Relaxed structures from a DFT study of an O vacancy in a stack of monoclinic HfO2(001) between TiN(111) electrodes

They can include metastable forms and reference structures, such as a clean host or a free molecule. Learned potentials proposed many of the starting structures, and made any amorphous part.

A periodic cell (Hf72N60O143Ti80, net moment 0.4 μB), relaxed in r2SCAN:
355
Lattice="15.3412 0 0 0 10.3626 0 -0.6477 1.15 25.4566" pbc="T T T"
Ti 6.476 0.189 0.04
Ti 4.918 2.701 0.049
Ti 11.081 2.728 0.001
Ti 7.992 2.771 0.018
Ti 4.891 7.95 0.012
Ti 7.94 7.964 0.041
Ti 9.453 0.102 0.121
Ti 0.323 0.211 0.077
Ti 1.78 2.719 0.116
Ti 9.436 5.312 0.088
Ti 0.269 5.399 0.098
Ti 1.768 7.932 0.113
N 1.884 0.995 1.138
N 4.885 1 1.137
N 11.062 1.011 1.111
N 14.11 1.044 1.126
N 3.375 3.592 1.134
N 6.461 3.613 1.107
N 9.532 3.576 1.122
N 12.576 3.64 1.113
N 1.863 6.177 1.111
N 4.882 6.187 1.118
N 11.044 6.194 1.093
N 14.062 6.232 1.136
N 0.262 8.803 1.143
N 6.446 8.778 1.149
N 12.556 8.822 1.096
N 7.977 1.035 1.177
N 0.29 3.616 1.156
N 7.959 6.211 1.153
N 3.357 8.768 1.15
N 9.504 8.752 1.169
Ti 3.374 1.837 2.325
Ti 9.481 1.911 2.347
Ti 12.587 1.869 2.28
Ti 1.855 4.482 2.334
Ti 4.897 4.461 2.293
Ti 7.972 4.463 2.332
Ti 11.053 4.475 2.302
Ti 14.075 4.471 2.306
Ti 3.366 7.023 2.301
Ti 6.436 7.034 2.343
Ti 12.563 7.047 2.267
Ti 9.495 7.079 2.343
Ti 4.905 9.645 2.32
Ti 1.846 9.652 2.336
Ti 11.051 9.668 2.325
Ti 14.081 9.655 2.294
Ti 0.305 1.878 2.379
Ti 6.462 1.881 2.35
Ti 0.281 7.071 2.362
Ti 7.97 9.646 2.371
N 12.56 0.166 3.556
N 1.83 2.724 3.591
N 4.897 2.734 3.567
N 7.974 2.751 3.592
N 11.04 2.754 3.571
N 14.088 2.751 3.559
N 0.287 5.324 3.574
N 3.362 5.322 3.568
N 6.43 5.324 3.565
N 9.505 5.334 3.582
N 12.559 5.351 3.552
N 1.825 7.904 3.587
N 4.896 7.91 3.567
N 7.969 7.918 3.592
N 11.032 7.932 3.572
N 14.079 7.936 3.554
N 0.286 10.502 3.578
N 3.358 10.5 3.579
N 6.428 10.512 3.579
N 9.512 10.518 3.592
Ti 1.81 0.99 4.844
Ti 4.884 0.99 4.814
Ti 7.959 1.027 4.813
Ti 11.033 1.042 4.84
Ti 14.096 1.027 4.799
Ti 0.293 3.62 4.802
Ti 3.347 3.579 4.801
Ti 6.433 3.598 4.804
Ti 12.557 3.605 4.815
Ti 1.808 6.173 4.833
Ti 4.875 6.167 4.803
Ti 7.958 6.21 4.815
Ti 11.03 6.219 4.836
Ti 14.103 6.211 4.793
Ti 0.291 8.799 4.798
Ti 3.346 8.759 4.81
Ti 6.433 8.777 4.815
Ti 12.559 8.783 4.814
Ti 9.49 3.61 4.85
Ti 9.49 8.79 4.86
N 0.286 1.842 6.016
N 3.359 1.846 6.017
N 6.424 1.856 6.002
N 9.512 1.883 6.01
N 12.523 1.925 6.032
N 1.832 4.426 6.019
N 4.876 4.481 5.985
N 7.945 4.46 6.035
N 11.033 4.483 6.025
N 14.1 4.466 5.993
N 0.287 7.022 6.015
N 3.358 7.028 6.015
N 6.419 7.034 6
N 9.513 7.062 6.012
N 12.525 7.104 6.028
N 1.831 9.606 6.021
N 7.946 9.64 6.04
N 14.101 9.646 5.994
N 4.871 9.662 5.989
N 11.033 9.664 6.025
Ti 1.812 2.7 7.136
Ti 14.106 2.703 7.084
Ti 4.924 2.768 7.058
Ti 0.277 5.241 7.143
Ti 6.432 5.286 7.112
Ti 9.478 5.37 7.12
Ti 12.633 5.36 7.066
Ti 1.809 7.879 7.133
Ti 4.927 7.946 7.059
Ti 14.106 7.886 7.086
Ti 0.276 10.423 7.147
Ti 6.428 10.468 7.111
Ti 12.633 10.54 7.069
Ti 9.477 10.552 7.122
Ti 7.95 2.686 7.184
Ti 3.371 5.293 7.169
Ti 7.95 7.863 7.184
Ti 3.369 10.474 7.174
Ti 11.024 2.828 7.262
Ti 11.023 8.009 7.263
O 13.977 1.06 8.424
O 3.374 3.431 8.386
O 6.293 3.539 8.448
O 13.975 6.24 8.424
O 3.373 8.611 8.384
O 6.294 8.719 8.449
O 7.938 0.878 8.547
O 0.447 3.523 8.547
O 7.935 6.06 8.547
O 0.446 8.704 8.548
O 11.21 2.869 9.292
O 11.209 8.048 9.293
Hf 4.225 1.767 9.636
Hf 4.224 6.948 9.637
Hf 9.521 1.88 9.686
Hf 9.52 7.059 9.687
Hf 2.16 4.518 9.798
Hf 2.159 9.698 9.798
Hf 15.006 2.072 9.868
Hf 7.281 4.522 9.946
Hf 12.231 4.475 9.874
Hf 15.005 7.253 9.868
Hf 7.28 9.704 9.945
Hf 12.231 9.653 9.875
O 5.592 0.49 10.321
O 5.592 5.672 10.322
O 10.632 5.55 10.418
O 10.631 10.73 10.416
O 0.563 5.577 10.456
O 0.562 10.758 10.455
O 13.769 3.405 10.828
O 13.769 8.585 10.831
O 8.732 3.339 10.946
O 8.732 8.52 10.944
O 3.529 3.313 10.972
O 3.529 8.494 10.971
O 3.151 0.714 11.181
O 8.28 0.773 11.245
O 13.487 0.834 11.199
O 3.151 5.895 11.184
O 8.281 5.954 11.248
O 13.487 6.016 11.2
O 0.977 3.203 11.392
O 0.977 8.384 11.394
O 6.3 3.548 11.601
O 6.3 8.73 11.602
O 11.468 3.654 11.863
O 11.467 8.834 11.863
Hf 4.714 4.777 12.135
Hf 14.905 4.774 12.132
Hf 4.713 9.958 12.134
Hf 14.904 9.955 12.132
Hf 9.829 4.807 12.23
Hf 9.828 9.989 12.228
Hf 2.415 2.205 12.545
Hf 2.415 7.386 12.547
Hf 7.553 2.231 12.581
Hf 12.663 2.218 12.568
Hf 7.552 7.413 12.582
Hf 12.663 7.399 12.57
O 0.862 0.898 12.997
O 5.939 1.005 12.95
O 11.019 1.078 12.968
O 0.862 6.077 13.001
O 5.941 6.184 12.954
O 11.021 6.257 12.972
O 4.005 3.316 13.523
O 14.245 3.275 13.494
O 4.005 8.497 13.524
O 14.246 8.457 13.499
O 9.122 3.309 13.583
O 9.122 8.491 13.582
O 13.795 0.624 13.816
O 3.56 0.677 13.779
O 8.668 0.671 13.839
O 13.796 5.806 13.818
O 3.562 5.86 13.786
O 8.67 5.853 13.845
O 1.59 3.03 14.276
O 1.59 8.209 14.279
O 6.732 3.002 14.363
O 6.731 8.182 14.364
O 11.942 2.874 14.504
O 11.943 8.054 14.505
Hf -0.016 1.752 14.765
Hf 5.105 1.775 14.767
Hf 10.231 1.77 14.821
Hf -0.017 6.935 14.768
Hf 5.106 6.957 14.772
Hf 10.233 6.95 14.825
Hf 2.867 4.379 15.176
Hf 7.996 4.373 15.225
Hf 13.111 4.359 15.226
Hf 13.112 9.54 15.226
Hf 2.867 9.559 15.177
Hf 7.997 9.554 15.222
O 11.408 5.457 15.546
O 11.409 10.637 15.538
O 1.244 5.582 15.585
O 6.348 5.563 15.581
O 6.347 10.742 15.576
O 1.239 10.752 15.579
O 14.676 3.25 16.15
O 4.428 3.263 16.139
O 4.429 8.443 16.142
O 9.563 3.26 16.205
O 9.564 8.44 16.202
O 14.68 8.431 16.161
O 3.98 5.905 16.421
O 14.207 5.916 16.441
O 3.977 11.088 16.402
O 9.087 11.095 16.442
O 14.208 11.095 16.435
O 9.089 5.911 16.459
O 2.072 3.622 16.987
O 7.184 3.609 17.028
O 2.077 8.802 17
O 7.19 8.79 17.031
O 12.381 3.72 17.148
O 12.382 8.901 17.145
Hf 0.428 4.81 17.41
Hf 5.537 4.8 17.405
Hf 10.655 4.799 17.439
Hf 0.425 9.987 17.411
Hf 5.534 9.978 17.396
Hf 10.651 9.975 17.427
Hf 3.296 2.21 17.802
Hf 13.551 2.204 17.849
Hf 3.294 7.386 17.82
Hf 8.431 2.212 17.851
Hf 8.434 7.393 17.858
Hf 13.549 7.391 17.861
O 11.814 1.135 18.12
O 11.81 6.33 18.126
O 6.791 0.998 18.231
O 1.641 1.05 18.167
O 1.65 6.216 18.195
O 6.789 6.182 18.239
O -0.239 3.333 18.781
O 4.86 3.318 18.763
O 9.986 3.314 18.827
O -0.232 8.513 18.807
O 4.862 8.497 18.767
O 9.981 8.503 18.823
O 4.41 11.041 19.013
O 9.495 11.015 19.041
O 9.507 5.831 19.079
O 4.416 5.861 19.055
O 14.639 5.855 19.064
O 14.637 11.024 19.06
O 2.505 2.951 19.629
O 7.609 2.973 19.662
O 2.506 8.118 19.654
O 7.609 8.149 19.67
O 12.836 2.804 19.788
O 12.828 8 19.799
Hf 11.103 1.727 20.036
Hf 0.849 1.783 20.047
Hf 5.971 1.772 20.025
Hf 5.991 6.94 20.045
Hf 11.101 6.919 20.053
Hf 0.841 6.966 20.072
Hf 3.683 4.388 20.422
Hf 3.698 9.573 20.403
Hf 8.864 4.363 20.493
Hf 13.974 4.374 20.459
Hf 8.832 9.587 20.474
Hf 13.987 9.552 20.487
O 12.245 5.418 20.677
O 12.254 10.578 20.691
O 2.062 5.563 20.819
O 2.075 10.738 20.775
O 7.242 5.583 20.973
O 7.212 10.784 20.982
O 0.175 3.227 21.419
O 5.254 3.256 21.371
O 10.453 3.258 21.418
O 5.285 8.443 21.37
O 10.404 8.441 21.423
O 0.17 8.397 21.48
O 4.826 11.082 21.608
O 9.911 11.07 21.602
O -0.306 5.853 21.713
O 4.853 5.869 21.688
O 9.906 5.862 21.698
O -0.292 11.039 21.685
O 2.894 3.664 22.234
O 8.002 3.469 22.306
O 7.946 8.725 22.309
O 2.957 8.886 22.256
O 13.232 3.834 22.392
O 13.243 9.043 22.483
Hf 6.331 4.657 22.656
Hf 11.462 4.73 22.723
Hf 1.242 4.762 22.731
Hf 6.259 9.893 22.675
Hf 11.422 9.924 22.698
Hf 1.291 9.954 22.737
Hf 14.076 2.058 22.866
Hf 4.014 2.164 22.933
Hf 4.074 7.348 22.928
Hf 14.063 7.254 22.918
Hf 9.32 7.443 22.943
Hf 9.46 2.267 23.008
O 12.207 1.393 23.132
O 12.185 6.56 23.178
O 2.27 1.246 23.333
O 2.462 6.279 23.325
O 5.678 3.117 24.057
O 7.378 5.683 24.12
O 5.722 8.305 24.081
O -0.074 3.094 24.186
O 4.591 10.783 24.182
O 7.312 10.823 24.187
O 10.138 10.905 24.23
Ti 11.969 1.303 25.22
Ti 2.678 6.408 25.338
Ti 11.953 6.497 25.263
Ti 2.706 1.196 25.357
Ti 13.495 3.92 25.442
Ti 5.8 6.524 25.425
Ti 10.354 9.104 25.41
Ti 13.463 9.123 25.412

A periodic cell (Hf72N60O143Ti80, net moment 0.4 μB), relaxed in r2SCAN:
355
Lattice="15.3412 0 0 0 10.3626 0 -0.6477 1.15 25.4566" pbc="T T T"
Ti 7.806 2.715 0.007
Ti 6.402 5.36 0.007
Ti 4.845 7.979 0.003
Ti 0.285 0.232 0.074
Ti 6.447 0.196 0.051
Ti 9.459 0.167 0.13
Ti 1.743 2.73 0.113
Ti 4.846 2.703 0.054
Ti 9.445 5.252 0.103
Ti 0.238 5.421 0.106
Ti 1.739 7.949 0.117
Ti 7.92 7.936 0.057
N 1.842 1.013 1.141
N 11.027 1.052 1.104
N 14.067 1.07 1.119
N 0.252 3.636 1.148
N 3.328 3.609 1.141
N 6.385 3.615 1.134
N 12.544 3.664 1.107
N 1.829 6.193 1.115
N 4.845 6.204 1.122
N 11.015 6.215 1.135
N 14.037 6.26 1.131
N 0.227 8.824 1.142
N 12.534 8.846 1.095
N 4.851 1.014 1.151
N 7.956 1.053 1.181
N 7.927 6.204 1.162
N 3.322 8.786 1.156
N 6.409 8.779 1.153
N 9.462 8.764 1.16
Ti 3.325 1.851 2.335
Ti 12.528 1.901 2.259
Ti 1.816 4.5 2.335
Ti 4.855 4.464 2.296
Ti 14.053 4.498 2.295
Ti 3.327 7.042 2.306
Ti 6.398 7.053 2.349
Ti 12.547 7.071 2.268
Ti 1.812 9.672 2.337
Ti 4.864 9.66 2.333
Ti 7.938 9.681 2.349
Ti 11.019 9.678 2.326
Ti 14.044 9.678 2.295
Ti 0.258 1.9 2.374
Ti 6.439 1.903 2.366
Ti 9.452 1.859 2.405
Ti 7.856 4.517 2.404
Ti 11.072 4.544 2.414
Ti 0.252 7.096 2.365
Ti 9.443 7.079 2.357
N 6.394 0.162 3.586
N 9.479 0.182 3.588
N 12.528 0.194 3.554
N 1.791 2.742 3.594
N 4.857 2.745 3.576
N 7.947 2.772 3.59
N 10.998 2.786 3.555
N 14.054 2.772 3.557
N 0.258 5.345 3.577
N 3.323 5.337 3.573
N 6.377 5.346 3.576
N 9.475 5.346 3.588
N 12.542 5.38 3.558
N 1.791 7.923 3.591
N 4.853 7.929 3.575
N 7.932 7.939 3.594
N 11.003 7.954 3.575
N 14.051 7.962 3.559
N 0.252 10.522 3.578
N 3.321 10.513 3.585
Ti 1.779 1.008 4.846
Ti 4.845 1.002 4.817
Ti 7.918 1.05 4.812
Ti 14.064 1.049 4.801
Ti 11.009 1.075 4.829
Ti 0.266 3.637 4.805
Ti 3.311 3.597 4.812
Ti 6.401 3.605 4.813
Ti 9.457 3.626 4.834
Ti 12.528 3.613 4.813
Ti 1.775 6.19 4.84
Ti 4.841 6.184 4.798
Ti 7.941 6.219 4.819
Ti 14.068 6.228 4.791
Ti 10.989 6.252 4.842
Ti 0.26 8.819 4.798
Ti 3.309 8.775 4.816
Ti 6.401 8.788 4.819
Ti 9.457 8.816 4.848
Ti 12.53 8.806 4.82
N 0.259 1.857 6.017
N 3.327 1.86 6.021
N 6.389 1.865 6.011
N 9.482 1.902 6.011
N 12.499 1.944 6.04
N 1.803 4.443 6.023
N 4.84 4.496 5.99
N 7.915 4.474 6.044
N 11.004 4.506 6.032
N 14.075 4.483 5.999
N 0.25 7.04 6.019
N 3.331 7.04 6.017
N 6.391 7.05 6.005
N 9.481 7.095 6.014
N 12.495 7.129 6.038
N 1.798 9.623 6.028
N 4.842 9.676 5.99
N 7.91 9.656 6.041
N 11.006 9.689 6.024
N 14.072 9.666 5.993
Ti 1.782 2.713 7.141
Ti 14.085 2.723 7.087
Ti 4.894 2.78 7.059
Ti 6.394 5.308 7.112
Ti 9.445 5.386 7.119
Ti 12.61 5.38 7.066
Ti 1.781 7.89 7.138
Ti 14.082 7.907 7.094
Ti 4.892 7.962 7.066
Ti 6.398 10.482 7.113
Ti 9.451 10.569 7.114
Ti 12.603 10.558 7.066
Ti 7.928 2.709 7.186
Ti 0.261 5.259 7.152
Ti 3.337 5.307 7.177
Ti 7.924 7.877 7.185
Ti 0.242 10.435 7.153
Ti 3.341 10.484 7.177
Ti 10.999 2.849 7.263
Ti 10.998 8.027 7.264
O 13.949 1.072 8.43
O 3.358 3.432 8.388
O 6.275 3.552 8.444
O 13.949 6.25 8.429
O 3.35 8.614 8.388
O 6.278 8.73 8.447
O 7.927 0.887 8.544
O 0.42 3.53 8.55
O 7.917 6.075 8.546
O 0.421 8.717 8.551
O 11.204 2.879 9.286
O 11.204 8.058 9.285
Hf 4.222 1.763 9.636
Hf 4.224 6.944 9.638
Hf 9.523 1.875 9.68
Hf 9.523 7.054 9.682
Hf 2.158 4.515 9.804
Hf 2.157 9.694 9.807
Hf 15.007 2.067 9.869
Hf 7.284 4.519 9.939
Hf 12.24 4.475 9.875
Hf 15.008 7.247 9.865
Hf 7.282 9.703 9.942
Hf 12.24 9.655 9.877
O 5.593 0.489 10.318
O 5.591 5.667 10.318
O 10.646 5.556 10.418
O 10.644 10.736 10.417
O 0.563 5.573 10.459
O 0.562 10.755 10.459
O 13.774 3.401 10.831
O 13.776 8.582 10.832
O 8.738 3.336 10.941
O 8.737 8.518 10.939
O 3.535 3.307 10.973
O 3.536 8.489 10.974
O 3.154 0.707 11.183
O 8.288 0.767 11.238
O 13.494 0.829 11.203
O 3.155 5.888 11.185
O 8.288 5.948 11.237
O 13.495 6.011 11.203
O 0.984 3.196 11.395
O 0.986 8.378 11.396
O 6.309 3.543 11.597
O 6.308 8.726 11.598
O 11.475 3.644 11.857
O 11.475 8.826 11.856
Hf 4.723 4.769 12.133
Hf 14.913 4.769 12.136
Hf 14.912 9.95 12.137
Hf 4.721 9.951 12.133
Hf 9.837 4.801 12.222
Hf 9.837 9.983 12.222
Hf 2.427 2.198 12.547
Hf 2.427 7.379 12.55
Hf 7.564 2.225 12.575
Hf 12.674 2.215 12.568
Hf 7.563 7.405 12.575
Hf 12.675 7.396 12.569
O 5.953 0.996 12.944
O 5.952 6.178 12.945
O 0.878 0.886 12.999
O 11.037 1.065 12.966
O 0.878 6.067 13.002
O 11.037 6.248 12.965
O 4.021 3.305 13.523
O 14.262 3.266 13.498
O 14.263 8.447 13.501
O 4.021 8.487 13.524
O 9.138 3.298 13.577
O 9.137 8.479 13.575
O 3.576 0.666 13.782
O 8.684 0.66 13.83
O 3.578 5.849 13.785
O 8.683 5.841 13.828
O 13.813 5.796 13.818
O 13.813 10.977 13.818
O 1.607 3.019 14.28
O 1.608 8.198 14.283
O 6.748 2.987 14.359
O 6.749 8.167 14.36
O 11.959 2.865 14.501
O 11.959 8.047 14.501
Hf 0.005 1.737 14.768
Hf 5.125 1.759 14.766
Hf 10.251 1.756 14.814
Hf 0.004 6.92 14.77
Hf 5.126 6.94 14.77
Hf 10.251 6.936 14.812
Hf 13.137 4.344 15.224
Hf 2.89 4.365 15.178
Hf 8.017 4.359 15.216
Hf 2.891 9.545 15.18
Hf 8.017 9.54 15.216
Hf 13.137 9.526 15.227
O 11.434 5.444 15.532
O 11.436 10.629 15.537
O 6.364 5.54 15.568
O 1.269 5.568 15.586
O 1.266 10.741 15.582
O 6.367 10.724 15.568
O 4.453 3.245 16.138
O 4.454 8.426 16.141
O 9.588 3.245 16.195
O 14.706 3.237 16.152
O 9.589 8.427 16.194
O 14.708 8.417 16.162
O 4.003 5.889 16.421
O 9.11 5.897 16.424
O 14.236 5.901 16.439
O 4.003 11.07 16.409
O 9.112 11.077 16.431
O 14.237 11.081 16.436
O 2.103 3.606 16.992
O 7.214 3.591 17.023
O 2.107 8.786 17.003
O 7.213 8.773 17.021
O 12.409 3.7 17.143
O 12.411 8.885 17.143
Hf 0.457 4.795 17.413
Hf 5.561 4.773 17.399
Hf 10.681 4.782 17.415
Hf 0.457 9.973 17.414
Hf 5.56 9.956 17.394
Hf 10.68 9.96 17.417
Hf 3.327 2.192 17.809
Hf 8.457 2.186 17.842
Hf 3.326 7.371 17.822
Hf 8.457 7.368 17.836
Hf 13.586 2.193 17.851
Hf 13.588 7.379 17.859
O 11.856 1.113 18.12
O 11.851 6.312 18.103
O 1.674 1.031 18.176
O 6.817 0.976 18.219
O 1.681 6.203 18.196
O 6.812 6.164 18.214
O -0.202 3.316 18.784
O 4.895 3.294 18.763
O 10.02 3.287 18.811
O -0.188 8.499 18.809
O 4.896 8.477 18.766
O 10.018 8.47 18.811
O 9.532 5.8 19.009
O 4.445 11.02 19.032
O 9.539 10.98 19.027
O 4.447 5.837 19.054
O 14.674 5.838 19.063
O 14.672 11.007 19.061
O 2.536 2.933 19.634
O 7.646 2.93 19.659
O 2.546 8.099 19.665
O 7.651 8.107 19.657
O 12.876 2.786 19.792
O 12.875 7.988 19.799
Hf 6.022 1.723 20.032
Hf 11.139 1.709 20.021
Hf 6.029 6.905 20.033
Hf 11.132 6.908 20.013
Hf 0.88 1.768 20.056
Hf 0.878 6.947 20.073
Hf 3.721 4.36 20.423
Hf 3.739 9.55 20.417
Hf 8.909 4.345 20.45
Hf 14.005 4.366 20.468
Hf 8.91 9.519 20.47
Hf 14.027 9.545 20.486
O 12.278 5.396 20.652
O 12.306 10.58 20.706
O 2.1 5.537 20.812
O 2.124 10.731 20.785
O 7.261 5.524 20.939
O 7.279 10.717 20.949
O 0.202 3.217 21.425
O 5.282 3.197 21.366
O 10.502 3.261 21.394
O 5.32 8.386 21.363
O 10.509 8.44 21.412
O 9.94 5.888 21.546
O 0.209 8.39 21.483
O 9.95 11.049 21.583
O 4.89 5.827 21.701
O -0.262 5.851 21.706
O -0.26 11.041 21.682
O 4.909 11.015 21.652
O 2.939 3.648 22.24
O 8.07 3.448 22.295
O 8.057 8.635 22.296
O 2.997 8.88 22.273
O 13.262 3.863 22.424
O 13.308 9.079 22.519
Hf 6.379 4.593 22.615
Hf 6.399 9.781 22.624
Hf 1.278 4.735 22.723
Hf 11.456 4.796 22.672
Hf 1.318 9.946 22.74
Hf 11.474 9.926 22.703
Hf 4.03 2.107 22.932
Hf 14.06 2.057 22.852
Hf 4.096 7.319 22.927
Hf 14.12 7.267 22.908
Hf 9.556 2.236 22.983
Hf 9.545 7.381 23.024
O 12.151 1.448 23.113
O 12.228 6.637 23.097
O 2.241 1.266 23.325
O 2.464 6.278 23.315
O 5.634 3.115 24.06
O 5.702 8.306 24.083
O -0.094 3.083 24.187
O 7.211 5.582 24.2
N 10.118 5.64 24.238
O 7.249 10.774 24.197
O 10.109 10.894 24.224
O 4.469 10.822 24.279
Ti 11.94 1.34 25.226
Ti 11.877 6.494 25.242
Ti 2.647 6.425 25.332
Ti 2.674 1.204 25.352
Ti 13.474 3.939 25.412
Ti 10.418 3.965 25.379
Ti 10.341 9.134 25.434
Ti 13.434 9.139 25.406
